Relaxed structures: P63/mmc Re(10-10) on Cmc21 Al4CO4(010)

4 cells of Re(10-10) on 1 of Al4CO4(010), with [1-210] along [100]; the film is strained by +4.2% and +2.0% in the plane and −1.8% along its normal. The learned potential PET-MAD placed the film on the substrate, for up to three pairs of terminations. DFT then relaxed up to 6 Å on each side of the interface, with the rest of the substrate held and the rest of the film rigid, and the same atoms of each slab alone.

The interface (Al40C10O40Re40), relaxed in r2SCAN+rVV10:
130
Lattice="5.7319 0 0 0 9.0732 0 0 0 46.08" pbc="T T F"
O 2.862 0.694 6.939
C 5.728 2.744 7.452
Al 1.529 1.727 7.717
Al 4.195 1.728 7.717
Al 2.863 8.577 8.393
O 2.862 2.646 8.548
O 1.36 0.247 8.82
O 4.367 0.248 8.819
Al 0.001 4.031 8.76
O 2.864 7.087 9.37
O 1.375 4.737 9.66
O 4.356 4.735 9.661
Al 5.729 9.025 9.828
Al 2.865 3.7 9.937
Al 1.549 6.362 10.444
Al 4.18 6.361 10.444
C 5.729 7.387 10.844
O 5.731 1.394 10.879
C 2.865 2.945 11.732
O 2.864 5.92 11.652
Al 1.32 1.898 12.024
Al 4.411 1.9 12.024
Al 0 8.337 12.544
O 1.462 0.299 12.848
O 4.27 0.299 12.848
O 0 2.708 12.911
Al 2.866 4.527 12.889
O 0 7.245 13.905
Al 2.866 9.064 13.927
O 1.462 4.835 13.968
O 4.27 4.835 13.968
Al 0 3.8 14.272
Al 1.311 6.432 14.809
Al 4.421 6.432 14.809
O 2.866 1.405 15.057
C 2.866 7.48 15.064
C 0 2.943 16.001
O 0 5.942 16.009
Al 1.555 1.895 16.257
Al 4.177 1.895 16.257
Al 2.866 8.337 16.794
O 1.404 0.299 17.098
O 4.327 0.299 17.098
Al 0 4.527 17.139
O 2.866 2.708 17.161
O 1.404 4.835 18.218
O 4.327 4.835 18.218
O 2.866 7.245 18.155
Al 0 9.064 18.177
Al 2.866 3.8 18.522
Al 1.555 6.432 19.059
Al 4.177 6.432 19.059
O 0 1.405 19.307
C 0 7.48 19.314
C 2.866 2.943 20.251
O 2.866 5.942 20.259
Al 1.311 1.895 20.507
Al 4.421 1.895 20.507
Al 0 8.337 21.044
O 1.462 0.299 21.348
O 4.27 0.299 21.348
O 0 2.708 21.411
Al 2.866 4.527 21.389
O 0 7.245 22.405
Al 2.866 9.064 22.427
O 1.462 4.835 22.468
O 4.27 4.835 22.468
Al 5.724 3.795 22.763
Al 1.326 6.44 23.3
Al 4.424 6.438 23.32
O 2.822 1.353 23.632
C 2.873 7.499 23.588
C 5.674 2.88 24.465
O 0.034 5.938 24.48
Al 1.488 1.857 24.802
Al 4.12 1.86 24.834
Al 2.762 8.36 25.337
Al 5.682 4.48 25.534
O 1.268 0.288 25.669
O 2.787 2.648 25.746
O 4.265 0.291 25.754
O 4.184 4.896 26.342
O 2.629 7.169 26.599
O 1.244 4.752 26.712
Al 5.673 0.067 26.896
Al 2.824 3.855 27.009
Al 4.077 6.403 27.309
Al 1.38 6.342 27.65
C 5.506 7.46 28.014
O 2.918 5.471 28.321
Re 1.113 8.653 29.345
Re 3.916 3.97 29.447
Re 4.117 8.603 29.368
Re 1.112 3.905 29.484
Re 2.651 1.664 30.016
Re 5.496 1.809 29.968
Re 5.534 6.216 29.986
Re 2.648 6.39 30.191
Re 2.611 3.989 31.631
Re 5.479 8.51 31.572
Re 2.622 8.562 31.634
Re 5.496 4.051 31.693
Re 1.164 1.712 32.325
Re 4.063 1.767 32.319
Re 1.172 6.285 32.348
Re 4.088 6.248 32.352
Re 1.176 3.995 33.974
Re 4.034 3.99 33.989
Re 1.175 8.56 33.961
Re 4.05 8.564 33.956
Re 2.609 1.749 34.697
Re 5.475 1.749 34.697
Re 2.609 6.285 34.697
Re 5.475 6.285 34.697
Re 2.611 4.014 36.29
Re 5.477 4.014 36.29
Re 2.611 8.55 36.29
Re 5.477 8.55 36.29
Re 1.178 1.742 37.06
Re 4.044 1.742 37.06
Re 1.178 6.279 37.06
Re 4.044 6.279 37.06
Re 1.175 4.013 38.631
Re 4.041 4.013 38.631
Re 1.175 8.55 38.631
Re 4.041 8.55 38.631
Re 2.607 1.742 39.198
Re 5.473 1.742 39.198
Re 2.607 6.278 39.198
Re 5.473 6.278 39.198

The strained slab of P63/mmc Re(10-10) alone (Re40), relaxed in r2SCAN+rVV10:
40
Lattice="5.7319 0 0 0 9.0732 0 0 0 23.04" pbc="T T F"
Re 1.179 4.052 6.658
Re 4.045 4.052 6.658
Re 1.179 8.589 6.658
Re 4.045 8.589 6.658
Re 2.614 1.784 7.216
Re 5.48 1.784 7.216
Re 2.614 6.321 7.216
Re 5.48 6.321 7.216
Re 2.615 4.052 8.842
Re 5.481 4.052 8.842
Re 2.615 8.588 8.842
Re 5.481 8.588 8.842
Re 1.181 1.784 9.525
Re 4.047 1.784 9.525
Re 1.181 6.32 9.525
Re 4.047 6.32 9.525
Re 1.181 4.052 11.171
Re 4.047 4.052 11.171
Re 1.181 8.589 11.171
Re 4.047 8.589 11.171
Re 2.614 1.785 11.888
Re 5.48 1.785 11.888
Re 2.614 6.322 11.888
Re 5.48 6.322 11.888
Re 2.616 4.05 13.481
Re 5.482 4.05 13.481
Re 2.616 8.587 13.481
Re 5.482 8.587 13.481
Re 1.183 1.779 14.251
Re 4.049 1.779 14.251
Re 1.183 6.316 14.251
Re 4.049 6.316 14.251
Re 1.18 4.05 15.822
Re 4.046 4.05 15.822
Re 1.18 8.587 15.822
Re 4.046 8.587 15.822
Re 2.612 1.778 16.389
Re 5.478 1.778 16.389
Re 2.612 6.315 16.389
Re 5.478 6.315 16.389
